Relaxed structures: Fm-3m LiF(100) on F-43m BP(100)

5 cells of LiF(100) on 4 of BP(100), with [031] along [01-1]; the film is strained by +2.1% and +2.1% in the plane and −1.1% along its normal. The learned potential PET-MAD placed the film on the substrate, for up to three pairs of terminations. DFT then relaxed up to 6 Å on each side of the interface, with the rest of the substrate held and the rest of the film rigid, and the same atoms of each slab alone.

The interface (40 B, 45 F, 45 Li and 40 P atoms), relaxed in r2SCAN+rVV10:
170
Lattice="0 6.4021 0 -6.4021 0 0 0 0 53.76" pbc="T T F"
B -3.207 3.197 7.101
B -0.006 6.398 7.101
P -3.199 1.452 7.378
P -0.001 1.741 7.376
P -6.4 4.653 7.378
P -3.202 4.942 7.376
B -4.802 1.599 8.572
B -1.598 1.602 8.574
B -4.799 4.803 8.574
B -1.601 4.8 8.572
P -4.797 0 9.717
P -1.602 0 9.716
P -4.803 3.201 9.716
P -1.596 3.201 9.717
B -3.2 0.001 10.842
B 0 0 10.842
B -6.401 3.202 10.842
B -3.201 3.201 10.842
P -3.201 1.601 11.973
P 0 1.601 11.973
P -3.201 4.802 11.973
P 0 4.802 11.973
B -4.802 1.601 13.104
B -1.601 1.601 13.104
B -4.802 4.802 13.104
B -1.601 4.802 13.104
P -4.802 0 14.236
P -1.601 0 14.236
P -4.802 3.201 14.236
P -1.601 3.201 14.236
B -3.201 0 15.368
B 0 0 15.368
B -3.201 3.201 15.368
B 0 3.201 15.368
P -3.201 1.601 16.5
P 0 1.601 16.5
P -3.201 4.802 16.5
P 0 4.802 16.5
B -4.802 1.601 17.631
B -1.601 1.601 17.631
B -4.802 4.802 17.631
B -1.601 4.802 17.631
P -4.802 0 18.763
P -1.601 0 18.763
P -4.802 3.201 18.763
P -1.601 3.201 18.763
B -3.201 0 19.895
B 0 0 19.895
B -3.201 3.201 19.895
B 0 3.201 19.895
P -3.201 1.601 21.027
P 0 1.601 21.027
P -3.201 4.802 21.027
P 0 4.802 21.027
B -4.802 1.601 22.158
B -1.601 1.601 22.158
B -4.802 4.802 22.158
B -1.601 4.802 22.158
P -1.601 0.003 23.29
P -4.8 3.196 23.298
P -1.603 3.207 23.298
P -4.801 6.399 23.289
B -3.201 0 24.422
B 0 0 24.418
B -3.202 3.201 24.434
B 0 3.201 24.436
P -6.395 1.589 25.564
P -3.188 1.594 25.565
P -3.215 4.809 25.566
P -0.008 4.814 25.565
B -1.59 1.497 26.7
B -4.781 1.637 26.688
B -1.621 4.765 26.687
B -4.814 4.904 26.703
P -4.905 0.119 27.916
P -1.75 3.108 27.892
P -4.652 3.293 27.896
P -1.502 6.287 27.913
B 0 3.202 28.063
B -3.204 6.386 28.676
F -3.208 6.349 30.13
Li -5.331 0.657 30.624
Li -1.124 5.677 30.646
Li -2.494 2.086 30.792
Li -3.953 4.245 30.774
F -0.712 1.283 30.867
F -4.47 2.422 30.905
Li -0.026 3.167 30.861
F -1.973 3.904 30.911
F -5.736 5.055 30.862
F -5.113 0.573 32.793
Li -0.679 1.235 32.79
F -2.594 1.851 32.794
Li -4.506 2.469 32.804
F -0.021 3.168 32.818
Li -1.944 3.864 32.807
F -3.853 4.483 32.792
Li -5.764 5.099 32.787
F -1.335 5.762 32.79
Li -3.226 6.367 32.929
Li -5.157 0.605 34.781
F -0.66 1.246 34.776
Li -2.575 1.899 34.779
F -4.5 2.524 34.774
Li -0.023 3.168 34.767
F -1.947 3.812 34.774
Li -3.874 4.435 34.778
F -5.787 5.09 34.776
Li -1.29 5.73 34.78
F -3.223 6.369 34.804
F -5.144 0.607 36.746
Li -0.663 1.248 36.746
F -2.583 1.888 36.746
Li -4.504 2.528 36.746
F -0.023 3.168 36.746
Li -1.943 3.808 36.746
F -3.864 4.449 36.746
Li -5.785 5.089 36.746
F -1.303 5.729 36.746
Li -3.224 6.369 36.746
Li -5.144 0.607 38.707
F -0.663 1.248 38.707
Li -2.583 1.888 38.707
F -4.504 2.528 38.707
Li -0.023 3.168 38.707
F -1.943 3.808 38.707
Li -3.864 4.449 38.707
F -5.785 5.089 38.707
Li -1.303 5.729 38.707
F -3.224 6.369 38.707
F -5.144 0.607 40.669
Li -0.663 1.248 40.669
F -2.583 1.888 40.669
Li -4.504 2.528 40.669
F -0.023 3.168 40.669
Li -1.943 3.808 40.669
F -3.864 4.449 40.669
Li -5.785 5.089 40.669
F -1.303 5.729 40.669
Li -3.224 6.369 40.669
Li -5.144 0.607 42.63
F -0.663 1.248 42.63
Li -2.583 1.888 42.63
F -4.504 2.528 42.63
Li -0.023 3.168 42.63
F -1.943 3.808 42.63
Li -3.864 4.449 42.63
F -5.785 5.089 42.63
Li -1.303 5.729 42.63
F -3.224 6.369 42.63
F -5.144 0.607 44.594
Li -0.657 1.25 44.607
F -2.583 1.888 44.594
Li -4.498 2.53 44.607
F -0.022 3.168 44.594
Li -1.938 3.81 44.607
F -3.863 4.448 44.594
Li -5.779 5.091 44.607
F -1.302 5.729 44.594
Li -3.218 6.371 44.607
Li -5.143 0.605 46.519
Li -2.582 1.885 46.519
Li -0.021 3.166 46.519
Li -3.862 4.446 46.519
Li -1.302 5.727 46.519
F -0.66 1.248 46.598
F -4.502 2.529 46.598
F -1.941 3.809 46.598
F -5.782 5.09 46.598
F -3.221 6.37 46.598

The strained slab of Fm-3m LiF(100) alone (45 F and 45 Li atoms), relaxed in r2SCAN+rVV10:
90
Lattice="0 6.4021 0 -6.4021 0 0 0 0 28.8" pbc="T T F"
F -0.662 1.251 6.523
F -4.503 2.531 6.524
F -1.941 3.813 6.523
F -5.782 5.093 6.524
F -3.222 6.373 6.524
Li -5.142 0.606 6.584
Li -2.581 1.885 6.583
Li -0.02 3.167 6.583
Li -3.862 4.449 6.584
Li -1.301 5.728 6.584
F -5.142 0.611 8.514
Li -0.664 1.254 8.501
F -2.582 1.892 8.514
Li -4.503 2.529 8.499
F -0.022 3.171 8.514
Li -1.942 3.809 8.498
F -3.862 4.452 8.515
Li -5.784 5.093 8.5
F -1.302 5.733 8.515
Li -3.222 6.37 8.5
Li -5.146 0.61 10.477
F -0.662 1.253 10.473
Li -2.585 1.892 10.476
F -4.503 2.533 10.473
Li -0.025 3.17 10.477
F -1.942 3.812 10.473
Li -3.866 4.45 10.476
F -5.784 5.093 10.473
Li -1.304 5.731 10.476
F -3.223 6.374 10.473
F -5.145 0.613 12.441
Li -0.664 1.253 12.441
F -2.584 1.893 12.441
Li -4.505 2.533 12.441
F -0.023 3.174 12.441
Li -1.944 3.814 12.441
F -3.865 4.454 12.441
Li -5.785 5.094 12.441
F -1.304 5.734 12.441
Li -3.224 6.375 12.441
Li -5.145 0.613 14.402
F -0.664 1.253 14.402
Li -2.584 1.893 14.402
F -4.505 2.533 14.402
Li -0.023 3.174 14.402
F -1.944 3.814 14.402
Li -3.865 4.454 14.402
F -5.785 5.094 14.402
Li -1.304 5.734 14.402
F -3.224 6.375 14.402
F -5.145 0.613 16.364
Li -0.664 1.253 16.364
F -2.584 1.893 16.364
Li -4.505 2.533 16.364
F -0.023 3.174 16.364
Li -1.944 3.814 16.364
F -3.865 4.454 16.364
Li -5.785 5.094 16.364
F -1.304 5.734 16.364
Li -3.224 6.375 16.364
Li -5.145 0.613 18.325
F -0.664 1.253 18.325
Li -2.584 1.893 18.325
F -4.505 2.533 18.325
Li -0.023 3.174 18.325
F -1.944 3.814 18.325
Li -3.865 4.454 18.325
F -5.785 5.094 18.325
Li -1.304 5.734 18.325
F -3.224 6.375 18.325
F -5.144 0.612 20.289
Li -0.658 1.255 20.302
F -2.583 1.893 20.289
Li -4.499 2.535 20.302
F -0.023 3.173 20.289
Li -1.938 3.816 20.302
F -3.864 4.454 20.289
Li -5.78 5.096 20.302
F -1.303 5.734 20.289
Li -3.219 6.376 20.302
Li -5.144 0.61 22.214
Li -2.583 1.891 22.214
Li -0.022 3.171 22.214
Li -3.863 4.452 22.214
Li -1.302 5.732 22.214
F -0.661 1.254 22.293
F -4.502 2.534 22.293
F -1.942 3.815 22.293
F -5.783 5.095 22.293
F -3.222 6.375 22.293

The interface (40 B, 45 F, 45 Li and 40 P atoms), relaxed in r2SCAN+rVV10:
170
Lattice="0 6.4021 0 -6.4021 0 0 0 0 56" pbc="T T F"
P -3.2 1.593 7.271
P -6.401 4.794 7.271
B -4.329 1.6 8.741
B -2.072 1.602 8.744
B -5.274 4.803 8.744
B -1.128 4.801 8.741
P -4.801 0 9.72
P -1.599 0 9.718
P -4.8 3.201 9.718
P -1.599 3.201 9.72
B -6.401 0.044 10.874
B -6.401 3.156 10.875
B -3.2 3.245 10.874
B -3.2 6.357 10.875
P -3.2 1.6 11.987
P 0 1.599 12.025
P -6.401 4.801 11.987
P -3.201 4.801 12.025
B -4.802 1.601 13.137
B -1.601 1.601 13.137
B -4.802 4.802 13.137
B -1.601 4.802 13.137
P -4.802 0 14.269
P -1.601 0 14.269
P -4.802 3.201 14.269
P -1.601 3.201 14.269
B -3.201 0 15.401
B 0 0 15.401
B -3.201 3.201 15.401
B 0 3.201 15.401
P -3.201 1.601 16.533
P 0 1.601 16.533
P -3.201 4.802 16.533
P 0 4.802 16.533
B -4.802 1.601 17.664
B -1.601 1.601 17.664
B -4.802 4.802 17.664
B -1.601 4.802 17.664
P -4.802 0 18.796
P -1.601 0 18.796
P -4.802 3.201 18.796
P -1.601 3.201 18.796
B -3.201 0 19.928
B 0 0 19.928
B -3.201 3.201 19.928
B 0 3.201 19.928
P -3.201 1.601 21.06
P 0 1.601 21.06
P -3.201 4.802 21.06
P 0 4.802 21.06
B -4.802 1.601 22.191
B -1.601 1.601 22.191
B -4.802 4.802 22.191
B -1.601 4.802 22.191
P -4.802 0 23.323
P -1.601 0 23.323
P -4.802 3.201 23.323
P -1.601 3.201 23.323
B -0.003 0.01 24.456
B -3.2 3.211 24.455
B -0.003 3.193 24.456
B -3.2 6.394 24.455
P -6.379 1.602 25.612
P -3.168 1.601 25.564
P -3.231 4.803 25.614
P -0.039 4.803 25.567
B -4.719 1.602 26.713
B -1.599 1.603 26.73
B -4.891 4.805 26.72
B -1.611 4.803 26.733
P -4.807 0.007 27.873
P -1.603 0.006 27.891
P -4.805 3.2 27.869
P -1.602 3.201 27.894
B -6.396 0.447 28.883
B -6.39 2.76 28.88
B -3.22 3.637 28.882
B -3.218 5.974 28.881
P -0.527 1.607 30.225
P -2.709 4.806 30.225
F -5.597 1.329 32.932
F -4.308 5.171 32.933
F -1.753 0.051 32.988
Li -3.665 0.692 33
Li -1.15 1.978 33.023
F -3.039 2.613 32.967
Li -4.953 3.255 33
F -0.463 3.887 32.975
Li -2.359 4.526 33.033
Li -6.243 5.802 32.999
Li -1.754 0.053 34.94
F -3.682 0.691 34.94
Li -5.598 1.331 34.929
F -1.114 1.973 34.949
Li -3.042 2.612 34.937
F -4.954 3.252 34.941
Li -0.466 3.891 34.939
Li -4.314 5.174 34.928
F -6.229 5.815 34.94
F -2.395 4.532 34.95
F -1.755 0.052 36.904
Li -3.679 0.692 36.906
F -5.597 1.333 36.904
Li -1.115 1.973 36.908
F -3.037 2.612 36.905
Li -4.956 3.253 36.907
F -0.473 3.894 36.905
Li -2.396 4.533 36.908
F -4.316 5.174 36.904
Li -6.235 5.815 36.906
Li -1.755 0.052 38.87
F -3.676 0.693 38.87
Li -5.597 1.333 38.87
F -1.115 1.973 38.87
Li -3.036 2.613 38.87
F -4.957 3.253 38.87
Li -0.475 3.893 38.87
F -2.396 4.534 38.87
Li -4.316 5.174 38.87
F -6.237 5.814 38.87
F -1.755 0.052 40.831
Li -3.676 0.693 40.831
F -5.597 1.333 40.831
Li -1.115 1.973 40.831
F -3.036 2.613 40.831
Li -4.957 3.253 40.831
F -0.475 3.893 40.831
Li -2.396 4.534 40.831
F -4.316 5.174 40.831
Li -6.237 5.814 40.831
Li -1.755 0.052 42.793
F -3.676 0.693 42.793
Li -5.597 1.333 42.793
F -1.115 1.973 42.793
Li -3.036 2.613 42.793
F -4.957 3.253 42.793
Li -0.475 3.893 42.793
F -2.396 4.534 42.793
Li -4.316 5.174 42.793
F -6.237 5.814 42.793
F -1.755 0.052 44.754
Li -3.676 0.693 44.754
F -5.597 1.333 44.754
Li -1.115 1.973 44.754
F -3.036 2.613 44.754
Li -4.957 3.253 44.754
F -0.475 3.893 44.754
Li -2.396 4.534 44.754
F -4.316 5.174 44.754
Li -6.237 5.814 44.754
Li -1.75 0.054 46.731
F -3.675 0.692 46.719
Li -5.591 1.335 46.731
F -1.114 1.973 46.719
Li -3.03 2.615 46.731
F -4.956 3.253 46.719
Li -0.469 3.895 46.731
F -2.395 4.534 46.719
Li -4.311 5.176 46.731
F -6.236 5.814 46.719
Li -3.675 0.69 48.643
Li -1.114 1.971 48.643
Li -4.955 3.251 48.643
Li -2.394 4.531 48.643
Li -6.235 5.812 48.643
F -1.753 0.053 48.722
F -5.594 1.333 48.722
F -3.033 2.614 48.722
F -0.473 3.894 48.722
F -4.314 5.175 48.722
